Relaxed crystal structures

Na3CaOF3 (Pm-3m), relaxed in r2SCAN:
{"group": "Pm-3m", "cell": {"a": 4.662}, "sites": [["Na", "3c", 0, 0.5, 0.5], ["Ca", "1a", 0, 0, 0], ["O", "1b", 0.5, 0.5, 0.5], ["F", "3d", 0.5, 0, 0]]}

Na3LiF4 (Pm-3m), relaxed in r2SCAN:
{"group": "Pm-3m", "cell": {"a": 4.489}, "sites": [["Na", "3c", 0, 0.5, 0.5], ["Li", "1a", 0, 0, 0], ["F", "1b", 0.5, 0.5, 0.5], ["F", "3d", 0.5, 0, 0]]}

Na3LiF4 (Pm-3m), relaxed in HSEsol:
{"group": "Pm-3m", "cell": {"a": 4.473}, "sites": [["Na", "3c", 0, 0.5, 0.5], ["Li", "1a", 0, 0, 0], ["F", "1b", 0.5, 0.5, 0.5], ["F", "3d", 0.5, 0, 0]]}

Li4BrCl3 (Pm-3m), relaxed in r2SCAN:
{"group": "Pm-3m", "cell": {"a": 5.215}, "sites": [["Li", "3c", 0, 0.5, 0.5], ["Li", "1a", 0, 0, 0], ["Br", "1b", 0.5, 0.5, 0.5], ["Cl", "3d", 0.5, 0, 0]]}

NaLi3F4 (Pm-3m), relaxed in r2SCAN:
{"group": "Pm-3m", "cell": {"a": 4.204}, "sites": [["Li", "3c", 0, 0.5, 0.5], ["Na", "1a", 0, 0, 0], ["F", "1b", 0.5, 0.5, 0.5], ["F", "3d", 0.5, 0, 0]]}

Ca3MgO4 (Pm-3m), relaxed in r2SCAN:
{"group": "Pm-3m", "cell": {"a": 4.685}, "sites": [["Ca", "3c", 0, 0.5, 0.5], ["Mg", "1a", 0, 0, 0], ["O", "1b", 0.5, 0.5, 0.5], ["O", "3d", 0.5, 0, 0]]}
